Relaxed structures from a DFT study of these cases:
- interstitial Ru in Ru2Al3 (I4/mmm)
- Al vacancy in Ru2Al3 (I4/mmm)
- Ru vacancy in Ru2Al3 (I4/mmm)
- Ru on Al's site in Ru2Al3 (I4/mmm)
- Al on Ru's site in Ru2Al3 (I4/mmm)
- interstitial Al in Ru2Al3 (I4/mmm)

They can include metastable forms and reference structures, such as a clean host or a free molecule. Learned potentials proposed many of the starting structures, and made any amorphous part.

A periodic cell (Al148Ru98), relaxed in r2SCAN:
246
Lattice="0 0 -14.2891 -10.7692 -10.7692 7.1445 -10.7692 10.7692 7.1445" pbc="T T T"
Al -3.072 0 -11.529
Al -4.623 -1.54 -9.916
Al -4.623 1.54 -9.916
Ru -6.16 -3.079 -8.653
Ru -6.166 0 -8.661
Ru -3.072 0 -8.666
Ru -6.16 3.079 -8.653
Al -10.724 -7.69 -7.145
Al -7.687 -4.613 -7.145
Al -4.609 -4.609 -7.145
Al -7.699 -1.537 -7.145
Al -4.615 -1.53 -7.145
Al -1.53 -1.53 -7.145
Al -7.699 1.537 -7.145
Al -4.615 1.53 -7.145
Al -1.53 1.53 -7.145
Al -7.687 4.613 -7.145
Al -4.609 4.609 -7.145
Al -10.724 7.69 -7.145
Ru -12.298 -6.17 -5.634
Ru -9.214 -6.156 -5.639
Ru -12.309 -3.086 -5.635
Ru -9.24 -3.083 -5.639
Ru -6.16 -3.079 -5.636
Ru -12.311 0 -5.639
Ru -9.245 0 -5.639
Ru -6.166 0 -5.628
Ru -3.072 0 -5.623
Ru -12.309 3.086 -5.635
Ru -9.24 3.083 -5.639
Ru -6.16 3.079 -5.636
Ru -12.298 6.17 -5.634
Ru -9.214 6.156 -5.639
Ru -12.242 -9.165 -5.543
Ru -12.242 9.165 -5.543
Al -13.842 -4.629 -4.38
Al -10.772 -4.629 -4.382
Al -7.699 -4.626 -4.391
Al -13.842 -1.542 -4.377
Al -10.781 -1.542 -4.381
Al -7.717 -1.545 -4.386
Al -4.623 -1.54 -4.373
Al -13.842 1.542 -4.377
Al -10.781 1.542 -4.381
Al -7.717 1.545 -4.386
Al -4.623 1.54 -4.373
Al -13.842 4.629 -4.38
Al -10.772 4.629 -4.382
Al -7.699 4.626 -4.391
Al -13.842 -7.663 -4.334
Al -10.713 -7.653 -4.33
Al -13.842 7.663 -4.334
Al -10.713 7.653 -4.33
Al -12.291 -9.229 -2.771
Al -15.382 -6.153 -2.756
Al -12.301 -6.153 -2.756
Al -9.215 -6.143 -2.753
Al -6.142 -6.141 -2.762
Al -15.372 -3.085 -2.776
Al -12.312 -3.085 -2.776
Al -9.259 -3.099 -2.79
Al -6.202 -3.116 -2.814
Al -15.371 0 -2.775
Al -12.312 0 -2.775
Al -9.261 0 -2.789
Al -6.207 0 -2.8
Al -3.072 0 -2.76
Al -15.372 3.085 -2.776
Al -12.312 3.085 -2.776
Al -9.259 3.099 -2.79
Al -6.202 3.116 -2.814
Al -9.215 6.143 -2.753
Al -6.142 6.141 -2.762
Al -15.382 6.153 -2.756
Al -12.301 6.153 -2.756
Al -12.291 9.229 -2.771
Ru -4.672 -1.604 -1.602
Ru -4.672 1.604 -1.602
Ru -13.842 -7.694 -1.51
Ru -10.754 -7.69 -1.508
Ru -16.91 -4.618 -1.507
Ru -13.842 -4.619 -1.508
Ru -10.773 -4.618 -1.507
Ru -7.7 -4.613 -1.506
Ru -4.616 -4.599 -1.511
Ru -7.739 -1.565 -1.546
Ru -16.902 -1.544 -1.518
Ru -13.842 -1.541 -1.514
Ru -10.782 -1.544 -1.519
Ru -16.902 1.544 -1.518
Ru -13.842 1.541 -1.514
Ru -10.782 1.544 -1.519
Ru -7.739 1.565 -1.546
Ru -16.91 4.618 -1.507
Ru -13.842 4.619 -1.508
Ru -10.773 4.618 -1.507
Ru -7.7 4.613 -1.506
Ru -4.616 4.599 -1.511
Ru -13.842 7.694 -1.51
Ru -10.754 7.69 -1.508
Al -12.306 -6.16 0
Al -9.227 -6.156 0
Al -18.431 -3.08 0
Al -15.373 -3.076 0
Al -12.311 -3.076 0
Al -9.253 -3.08 0
Al -6.19 -3.079 0
Al -3.073 -3.058 0
Al -21.104 0 0
Al -18.381 0 0
Al -15.37 0 0
Al -12.313 0 0
Al -9.304 0 0
Al -6.582 0 0
Al -4.203 0 0
Al -1.946 0 0
Al -18.431 3.08 0
Al -15.373 3.076 0
Al -12.311 3.076 0
Al -9.253 3.08 0
Al -6.19 3.079 0
Al -3.073 3.058 0
Al -12.306 6.16 0
Al -9.227 6.156 0
Ru -13.842 -7.694 1.51
Ru -10.754 -7.69 1.508
Ru -16.91 -4.618 1.507
Ru -13.842 -4.619 1.508
Ru -10.773 -4.618 1.507
Ru -7.7 -4.613 1.506
Ru -4.616 -4.599 1.511
Ru -19.944 -1.565 1.546
Ru -7.739 -1.565 1.546
Ru -16.902 -1.544 1.518
Ru -13.842 -1.541 1.514
Ru -10.782 -1.544 1.519
Ru -16.902 1.544 1.518
Ru -13.842 1.541 1.514
Ru -10.782 1.544 1.519
Ru -19.944 1.565 1.546
Ru -7.739 1.565 1.546
Ru -16.91 4.618 1.507
Ru -13.842 4.619 1.508
Ru -10.773 4.618 1.507
Ru -7.7 4.613 1.506
Ru -4.616 4.599 1.511
Ru -13.842 7.694 1.51
Ru -10.754 7.69 1.508
Ru -4.672 -1.604 1.602
Ru -4.672 1.604 1.602
Al -12.291 -9.229 2.771
Al -15.382 -6.153 2.756
Al -12.301 -6.153 2.756
Al -9.215 -6.143 2.753
Al -6.142 -6.141 2.762
Al -18.425 -3.099 2.79
Al -15.372 -3.085 2.776
Al -12.312 -3.085 2.776
Al -9.259 -3.099 2.79
Al -6.202 -3.116 2.814
Al -21.477 0 2.801
Al -18.423 0 2.788
Al -15.371 0 2.775
Al -12.312 0 2.775
Al -9.261 0 2.789
Al -6.207 0 2.8
Al -18.425 3.099 2.79
Al -15.372 3.085 2.776
Al -12.312 3.085 2.776
Al -9.259 3.099 2.79
Al -6.202 3.116 2.814
Al -9.215 6.143 2.753
Al -6.142 6.141 2.762
Al -15.382 6.153 2.756
Al -12.301 6.153 2.756
Al -12.291 9.229 2.771
Al -13.842 -7.663 4.334
Al -10.713 -7.653 4.33
Al -13.842 7.663 4.334
Al -10.713 7.653 4.33
Al -13.842 -4.629 4.38
Al -10.772 -4.629 4.382
Al -7.699 -4.626 4.391
Al -19.966 -1.545 4.386
Al -16.902 -1.542 4.381
Al -13.842 -1.542 4.377
Al -10.781 -1.542 4.381
Al -7.717 -1.545 4.386
Al -19.966 1.545 4.386
Al -16.902 1.542 4.381
Al -13.842 1.542 4.377
Al -10.781 1.542 4.381
Al -7.717 1.545 4.386
Al -13.842 4.629 4.38
Al -10.772 4.629 4.382
Al -7.699 4.626 4.391
Ru -12.242 -9.165 5.543
Ru -12.242 9.165 5.543
Ru -12.298 -6.17 5.634
Ru -9.214 -6.156 5.639
Ru -18.443 -3.083 5.639
Ru -15.375 -3.086 5.635
Ru -12.309 -3.086 5.635
Ru -9.24 -3.083 5.639
Ru -21.517 0 5.628
Ru -18.438 0 5.639
Ru -15.372 0 5.639
Ru -12.311 0 5.639
Ru -9.245 0 5.639
Ru -18.443 3.083 5.639
Ru -15.375 3.086 5.635
Ru -12.309 3.086 5.635
Ru -9.24 3.083 5.639
Ru -12.298 6.17 5.634
Ru -9.214 6.156 5.639
Al -16.914 -4.622 7.145
Al -13.842 -4.626 7.145
Al -10.77 -4.622 7.145
Al -19.984 -1.538 7.145
Al -16.906 -1.543 7.145
Al -13.842 -1.546 7.145
Al -10.777 -1.543 7.145
Al -19.984 1.538 7.145
Al -16.906 1.543 7.145
Al -13.842 1.546 7.145
Al -10.777 1.543 7.145
Al -16.914 4.622 7.145
Al -13.842 4.626 7.145
Al -10.77 4.622 7.145
Ru -18.443 -3.083 8.65
Ru -15.375 -3.086 8.654
Ru -21.517 0 8.661
Ru -18.438 0 8.65
Ru -15.372 0 8.65
Ru -18.443 3.083 8.65
Ru -15.375 3.086 8.654
Al -19.966 -1.545 9.903
Al -16.902 -1.542 9.908
Al -19.966 1.545 9.903
Al -16.902 1.542 9.908
Al -18.425 -3.099 11.499
Al -21.477 0 11.489
Al -18.423 0 11.501
Al -18.425 3.099 11.499
Ru -19.944 -1.565 12.743
Ru -19.944 1.565 12.743

A periodic cell (Al147Ru99), relaxed in r2SCAN:
246
Lattice="0 0 -14.2891 -10.7692 -10.7692 7.1445 -10.7692 10.7692 7.1445" pbc="T T T"
Ru -1.545 -1.538 -12.763
Ru -1.559 1.56 -12.737
Al -3.089 -3.079 -11.498
Al -3.089 0.002 -11.498
Al -0.03 0.025 -11.477
Al -3.091 3.09 -11.496
Al -4.625 -4.62 -9.91
Al -4.624 -1.538 -9.91
Al -1.552 -1.538 -9.909
Al -4.625 1.543 -9.91
Al -1.559 1.554 -9.92
Al -4.616 4.613 -9.92
Ru -6.164 -6.16 -8.658
Ru -6.159 -3.078 -8.653
Ru -6.159 0.001 -8.653
Ru -6.164 3.083 -8.658
Ru -3.085 3.086 -8.654
Ru -6.16 6.154 -8.68
Ru -3.088 -3.079 -8.647
Ru -3.088 0.002 -8.647
Al -1.533 1.533 -7.174
Al -4.633 4.63 -7.158
Al -10.851 -10.68 -7.086
Al -10.765 -7.668 -7.114
Al -7.692 -7.687 -7.137
Al -10.769 -4.61 -7.142
Al -7.691 -4.611 -7.141
Al -4.626 -4.612 -7.149
Al -10.763 -1.538 -7.144
Al -7.692 -1.538 -7.141
Al -4.622 -1.538 -7.142
Al -10.769 1.533 -7.142
Al -7.691 1.534 -7.141
Al -4.626 1.535 -7.149
Al -10.765 4.591 -7.114
Al -7.692 4.61 -7.137
Al -7.565 7.549 -7.073
Al -10.851 7.603 -7.086
Ru -3.098 3.095 -5.673
Ru -9.235 -9.22 -5.61
Ru -6.155 -6.15 -5.633
Ru -12.313 -6.142 -5.62
Ru -9.232 -6.145 -5.63
Ru -12.303 -3.074 -5.635
Ru -9.225 -3.074 -5.631
Ru -6.145 -3.073 -5.626
Ru -3.067 -3.063 -5.627
Ru -12.303 -0.003 -5.635
Ru -9.225 -0.003 -5.631
Ru -6.145 -0.004 -5.626
Ru -3.067 -0.014 -5.627
Ru -12.313 3.065 -5.62
Ru -9.232 3.068 -5.63
Ru -6.155 3.074 -5.633
Ru -12.328 6.132 -5.592
Ru -9.235 6.143 -5.61
Ru -6.134 6.128 -5.604
Ru -9.261 9.231 -5.547
Al -1.617 1.614 -4.49
Al -10.774 -7.675 -4.354
Al -7.696 -7.674 -4.364
Al -13.849 -4.603 -4.368
Al -10.769 -4.605 -4.371
Al -7.689 -4.608 -4.373
Al -13.844 -1.538 -4.382
Al -10.766 -1.538 -4.374
Al -7.687 -1.538 -4.369
Al -4.608 -1.538 -4.355
Al -13.849 1.526 -4.368
Al -10.769 1.528 -4.371
Al -7.689 1.531 -4.373
Al -4.616 1.541 -4.38
Al -13.86 4.602 -4.351
Al -10.774 4.598 -4.354
Al -7.696 4.597 -4.364
Al -4.603 4.601 -4.37
Al -10.799 7.667 -4.333
Al -7.685 7.682 -4.339
Al -9.233 -9.215 -2.787
Al -12.316 -6.139 -2.771
Al -9.229 -6.139 -2.769
Al -6.156 -6.146 -2.772
Al -15.397 -3.058 -2.773
Al -12.309 -3.07 -2.77
Al -9.228 -3.073 -2.769
Al -6.15 -3.078 -2.765
Al -15.397 -0.018 -2.773
Al -12.309 -0.007 -2.77
Al -9.228 -0.004 -2.769
Al -6.15 0.001 -2.765
Al -15.385 3.079 -2.775
Al -12.316 3.063 -2.771
Al -9.229 3.062 -2.769
Al -6.156 3.069 -2.772
Al -3.094 3.096 -2.763
Al -12.328 6.138 -2.775
Al -9.233 6.138 -2.787
Al -6.139 6.138 -2.798
Al -9.246 9.231 -2.83
Al -3.09 0.027 -2.74
Ru -10.779 -10.755 -1.525
Ru -10.772 -7.679 -1.521
Ru -7.689 -7.685 -1.52
Ru -13.856 -4.606 -1.517
Ru -10.771 -4.609 -1.513
Ru -7.693 -4.61 -1.508
Ru -4.627 -4.625 -1.499
Ru -16.941 -1.538 -1.48
Ru -13.853 -1.538 -1.511
Ru -10.769 -1.538 -1.511
Ru -7.689 -1.538 -1.509
Ru -4.614 -1.538 -1.5
Ru -1.552 -1.538 -1.458
Ru -16.929 1.538 -1.535
Ru -13.856 1.529 -1.517
Ru -10.771 1.532 -1.513
Ru -7.693 1.533 -1.508
Ru -4.627 1.548 -1.499
Ru -13.854 4.607 -1.51
Ru -10.772 4.602 -1.521
Ru -7.689 4.608 -1.52
Ru -10.779 7.678 -1.525
Ru -19.857 -1.538 -0.963
Al -9.243 9.231 -0.193
Al -9.25 -9.209 -0.037
Al -6.159 -6.155 0.004
Al -12.302 -6.144 -0.01
Al -9.229 -6.149 -0.004
Al -15.385 -3.083 0.003
Al -12.305 -3.076 -0.003
Al -9.23 -3.074 0.001
Al -6.157 -3.076 0.007
Al -3.104 -3.075 0.033
Al -15.385 0.006 0.003
Al -12.305 -0.001 -0.003
Al -9.23 -0.003 0.001
Al -6.157 -0.001 0.007
Al -3.104 -0.002 0.033
Al -15.402 3.063 -0.013
Al -12.302 3.067 -0.01
Al -9.229 3.072 -0.004
Al -6.159 3.078 0.004
Al -3.124 3.124 0.043
Al -9.25 6.132 -0.037
Al -12.303 6.159 -0.03
Al -12.297 9.231 -0.001
Al -18.335 0.143 0.072
Ru -10.764 -7.693 1.503
Ru -7.691 -7.691 1.508
Ru -13.844 -4.617 1.507
Ru -10.767 -4.617 1.51
Ru -7.695 -4.614 1.512
Ru -4.626 -4.619 1.527
Ru -16.923 -1.538 1.519
Ru -13.841 -1.538 1.506
Ru -10.767 -1.538 1.51
Ru -7.693 -1.538 1.516
Ru -4.625 -1.538 1.528
Ru -13.844 1.54 1.507
Ru -10.767 1.54 1.51
Ru -7.695 1.537 1.512
Ru -4.626 1.542 1.527
Ru -16.904 1.564 1.541
Ru -13.868 4.597 1.472
Ru -10.764 4.616 1.503
Ru -7.691 4.614 1.508
Ru -4.618 4.618 1.524
Ru -10.731 7.701 1.513
Al -12.386 6.078 2.654
Al -9.187 6.179 2.744
Al -12.311 -6.153 2.757
Al -9.228 -6.152 2.766
Al -6.165 -6.156 2.777
Al -15.37 -3.075 2.773
Al -12.301 -3.077 2.764
Al -9.231 -3.077 2.771
Al -6.163 -3.079 2.78
Al -18.454 0.01 2.805
Al -15.37 -0.002 2.773
Al -12.301 0 2.764
Al -9.231 0 2.771
Al -6.163 0.002 2.78
Al -15.372 3.091 2.775
Al -12.311 3.076 2.757
Al -9.228 3.075 2.766
Al -6.165 3.079 2.777
Al -15.385 6.151 2.765
Al -12.281 9.231 2.808
Ru -10.035 9.231 4.062
Al -16.903 -1.538 4.338
Al -16.908 1.554 4.347
Al -11.026 -10.351 4.392
Al -10.78 -7.666 4.379
Al -7.706 -7.695 4.37
Al -13.832 -4.616 4.365
Al -10.769 -4.616 4.374
Al -7.697 -4.615 4.378
Al -13.828 -1.538 4.365
Al -10.766 -1.538 4.373
Al -7.697 -1.538 4.377
Al -13.832 1.539 4.365
Al -10.769 1.539 4.374
Al -7.697 1.539 4.378
Al -13.864 4.596 4.382
Al -10.78 4.589 4.379
Al -7.706 4.618 4.37
Al -11.026 7.274 4.392
Al -13.859 7.665 4.404
Ru -15.379 -6.156 5.623
Ru -9.233 -6.16 5.635
Ru -12.313 -6.143 5.639
Ru -18.449 -3.085 5.571
Ru -15.368 -3.081 5.607
Ru -12.301 -3.075 5.631
Ru -9.231 -3.079 5.634
Ru -18.449 0.008 5.571
Ru -15.368 0.004 5.607
Ru -12.301 -0.002 5.631
Ru -9.231 0.003 5.634
Ru -15.379 3.079 5.623
Ru -12.313 3.066 5.639
Ru -9.233 3.083 5.635
Ru -9.234 6.165 5.654
Ru -12.399 -9.137 5.757
Ru -12.399 6.06 5.757
Al -16.855 -4.673 7.092
Al -13.842 -4.611 7.143
Al -16.853 -1.538 7.07
Al -13.84 -1.538 7.137
Al -13.842 1.534 7.143
Al -16.855 1.597 7.092
Al -13.893 4.568 7.187
Ru -18.339 -3.179 8.463
Ru -18.339 0.102 8.463
Ru -15.371 -3.083 8.643
Ru -15.371 0.006 8.643
Ru -21.5 -0.009 8.657
Ru -15.387 3.074 8.669
Al -19.623 -1.538 9.384
Al -16.909 -1.538 9.849
Al -16.917 -4.614 9.928
Al -19.956 1.513 9.889
Al -16.917 1.537 9.928
Al -18.496 -3.012 11.555
Al -18.496 -0.065 11.555
Ru -20.004 1.527 12.798

A periodic cell (Al146Ru98), relaxed in r2SCAN:
244
Lattice="0 0 -14.2891 -10.7692 -10.7692 7.1445 -10.7692 10.7692 7.1445" pbc="T T T"
Ru -1.547 -1.547 -12.8
Ru -1.547 1.547 -12.8
Al 0 0 -11.632
Al -3.062 -3.062 -11.531
Al -3.073 0 -11.537
Al -3.062 3.062 -11.531
Al -4.609 -4.609 -9.922
Al -4.611 -1.537 -9.921
Al -1.525 -1.525 -9.929
Al -4.611 1.537 -9.921
Al -1.525 1.525 -9.929
Al -4.609 4.609 -9.922
Ru -6.152 -6.152 -8.662
Ru -6.15 -3.075 -8.658
Ru -3.072 -3.072 -8.661
Ru -6.15 0 -8.658
Ru -3.072 0 -8.661
Ru -6.15 3.075 -8.658
Ru -3.072 3.072 -8.661
Ru -6.152 6.152 -8.662
Ru 0 0 -8.647
Al -7.676 -7.676 -7.145
Al -7.688 -4.613 -7.145
Al -4.613 -4.613 -7.145
Al -7.689 -1.537 -7.145
Al -4.609 -1.537 -7.145
Al -1.538 -1.538 -7.145
Al -7.689 1.537 -7.145
Al -4.609 1.537 -7.145
Al -1.538 1.538 -7.145
Al -7.688 4.613 -7.145
Al -4.613 4.613 -7.145
Al -7.676 7.676 -7.145
Ru -9.222 -9.222 -5.655
Ru -9.222 9.222 -5.655
Ru -6.152 -6.152 -5.627
Ru -12.308 -6.142 -5.633
Ru -9.23 -6.142 -5.633
Ru -12.309 -3.074 -5.634
Ru -9.23 -3.074 -5.634
Ru -6.15 -3.075 -5.631
Ru -3.072 -3.072 -5.629
Ru -12.309 0 -5.632
Ru -9.23 0 -5.632
Ru -6.15 0 -5.631
Ru -3.072 0 -5.628
Ru 0 0 -5.642
Ru -12.309 3.074 -5.634
Ru -9.23 3.074 -5.634
Ru -6.15 3.075 -5.631
Ru -3.072 3.072 -5.629
Ru -12.308 6.142 -5.633
Ru -9.23 6.142 -5.633
Ru -6.152 6.152 -5.627
Al -10.769 -7.696 -4.392
Al -7.707 -7.707 -4.387
Al -13.846 -4.613 -4.374
Al -10.769 -4.612 -4.374
Al -7.692 -4.613 -4.374
Al -4.609 -4.609 -4.367
Al -13.847 -1.538 -4.375
Al -10.769 -1.538 -4.374
Al -7.692 -1.538 -4.375
Al -4.611 -1.537 -4.368
Al -1.525 -1.525 -4.36
Al -13.847 1.538 -4.375
Al -10.769 1.538 -4.374
Al -7.692 1.538 -4.375
Al -4.611 1.537 -4.368
Al -1.525 1.525 -4.36
Al -13.846 4.613 -4.374
Al -10.769 4.612 -4.374
Al -7.692 4.613 -4.374
Al -4.609 4.609 -4.367
Al -10.769 7.696 -4.392
Al -7.707 7.707 -4.387
Al -9.244 -9.244 -2.785
Al -12.307 -6.158 -2.777
Al -9.232 -6.158 -2.777
Al -6.16 -6.16 -2.777
Al -15.382 -3.077 -2.771
Al -12.307 -3.078 -2.77
Al -9.231 -3.078 -2.77
Al -6.156 -3.077 -2.771
Al -3.062 -3.062 -2.758
Al -15.381 0 -2.771
Al -12.307 0 -2.771
Al -9.231 0 -2.771
Al -6.157 0 -2.771
Al -3.073 0 -2.752
Al -15.382 3.077 -2.771
Al -12.307 3.078 -2.77
Al -9.231 3.078 -2.77
Al -6.156 3.077 -2.771
Al -3.062 3.062 -2.758
Al -12.307 6.158 -2.777
Al -9.232 6.158 -2.777
Al -6.16 6.16 -2.777
Al -9.244 9.244 -2.785
Al 0 0 -2.657
Ru -10.769 -7.697 -1.517
Ru -7.698 -7.698 -1.516
Ru -13.845 -4.619 -1.513
Ru -10.769 -4.619 -1.513
Ru -7.694 -4.619 -1.513
Ru -4.617 -4.617 -1.517
Ru -16.911 -1.539 -1.511
Ru -13.843 -1.539 -1.511
Ru -10.769 -1.539 -1.512
Ru -7.695 -1.539 -1.511
Ru -4.627 -1.539 -1.511
Ru -1.547 -1.547 -1.489
Ru -16.911 1.539 -1.511
Ru -13.843 1.539 -1.511
Ru -10.769 1.539 -1.512
Ru -7.695 1.539 -1.511
Ru -4.627 1.539 -1.511
Ru -1.547 1.547 -1.489
Ru -13.845 4.619 -1.513
Ru -10.769 4.619 -1.513
Ru -7.694 4.619 -1.513
Ru -4.617 4.617 -1.517
Ru -10.769 7.697 -1.517
Ru -7.698 7.698 -1.516
Al -9.231 -9.231 0
Al -12.306 -6.16 0
Al -9.233 -6.16 0
Al -6.157 -6.157 0
Al -15.382 -3.081 0
Al -12.306 -3.08 0
Al -9.233 -3.08 0
Al -6.156 -3.081 0
Al -3.093 -3.093 0
Al -18.461 0 0
Al -15.383 0 0
Al -12.305 0 0
Al -9.233 0 0
Al -6.155 0 0
Al -3.077 0 0
Al -15.382 3.081 0
Al -12.306 3.08 0
Al -9.233 3.08 0
Al -6.156 3.081 0
Al -3.093 3.093 0
Al -12.306 6.16 0
Al -9.233 6.16 0
Al -6.157 6.157 0
Al -9.231 9.231 0
Ru -10.769 -7.697 1.517
Ru -7.698 -7.698 1.516
Ru -13.845 -4.619 1.513
Ru -10.769 -4.619 1.513
Ru -7.694 -4.619 1.513
Ru -4.617 -4.617 1.517
Ru -16.911 -1.539 1.511
Ru -13.843 -1.539 1.511
Ru -10.769 -1.539 1.512
Ru -7.695 -1.539 1.511
Ru -4.627 -1.539 1.511
Ru -16.911 1.539 1.511
Ru -13.843 1.539 1.511
Ru -10.769 1.539 1.512
Ru -7.695 1.539 1.511
Ru -4.627 1.539 1.511
Ru -13.845 4.619 1.513
Ru -10.769 4.619 1.513
Ru -7.694 4.619 1.513
Ru -4.617 4.617 1.517
Ru -10.769 7.697 1.517
Ru -7.698 7.698 1.516
Al -9.244 -9.244 2.785
Al -12.307 -6.158 2.777
Al -9.232 -6.158 2.777
Al -6.16 -6.16 2.777
Al -15.382 -3.077 2.771
Al -12.307 -3.078 2.77
Al -9.231 -3.078 2.77
Al -6.156 -3.077 2.771
Al -18.465 0 2.752
Al -15.381 0 2.771
Al -12.307 0 2.771
Al -9.231 0 2.771
Al -6.157 0 2.771
Al -15.382 3.077 2.771
Al -12.307 3.078 2.77
Al -9.231 3.078 2.77
Al -6.156 3.077 2.771
Al -12.307 6.158 2.777
Al -9.232 6.158 2.777
Al -6.16 6.16 2.777
Al -9.244 9.244 2.785
Al -10.769 -7.696 4.392
Al -7.707 -7.707 4.387
Al -13.846 -4.613 4.374
Al -10.769 -4.612 4.374
Al -7.692 -4.613 4.374
Al -16.928 -1.537 4.368
Al -13.847 -1.538 4.375
Al -10.769 -1.538 4.374
Al -7.692 -1.538 4.375
Al -16.928 1.537 4.368
Al -13.847 1.538 4.375
Al -10.769 1.538 4.374
Al -7.692 1.538 4.375
Al -13.846 4.613 4.374
Al -10.769 4.612 4.374
Al -7.692 4.613 4.374
Al -10.769 7.696 4.392
Al -7.707 7.707 4.387
Ru -12.308 -6.142 5.633
Ru -9.23 -6.142 5.633
Ru -15.388 -3.075 5.631
Ru -12.309 -3.074 5.634
Ru -9.23 -3.074 5.634
Ru -18.467 0 5.628
Ru -15.388 0 5.631
Ru -12.309 0 5.632
Ru -9.23 0 5.632
Ru -15.388 3.075 5.631
Ru -12.309 3.074 5.634
Ru -9.23 3.074 5.634
Ru -12.308 6.142 5.633
Ru -9.23 6.142 5.633
Ru -9.222 -9.222 5.655
Ru -9.222 9.222 5.655
Al -10.769 -7.692 7.145
Al -13.85 -4.613 7.145
Al -10.769 -4.614 7.145
Al -16.929 -1.537 7.145
Al -13.849 -1.537 7.145
Al -10.769 -1.536 7.145
Al -16.929 1.537 7.145
Al -13.849 1.537 7.145
Al -10.769 1.536 7.145
Al -13.85 4.613 7.145
Al -10.769 4.614 7.145
Al -10.769 7.692 7.145
Ru -15.388 -3.075 8.658
Ru -18.467 0 8.661
Ru -15.388 0 8.658
Ru -15.388 3.075 8.658
Al -16.928 -1.537 9.921
Al -16.928 1.537 9.921
Al -18.465 0 11.537
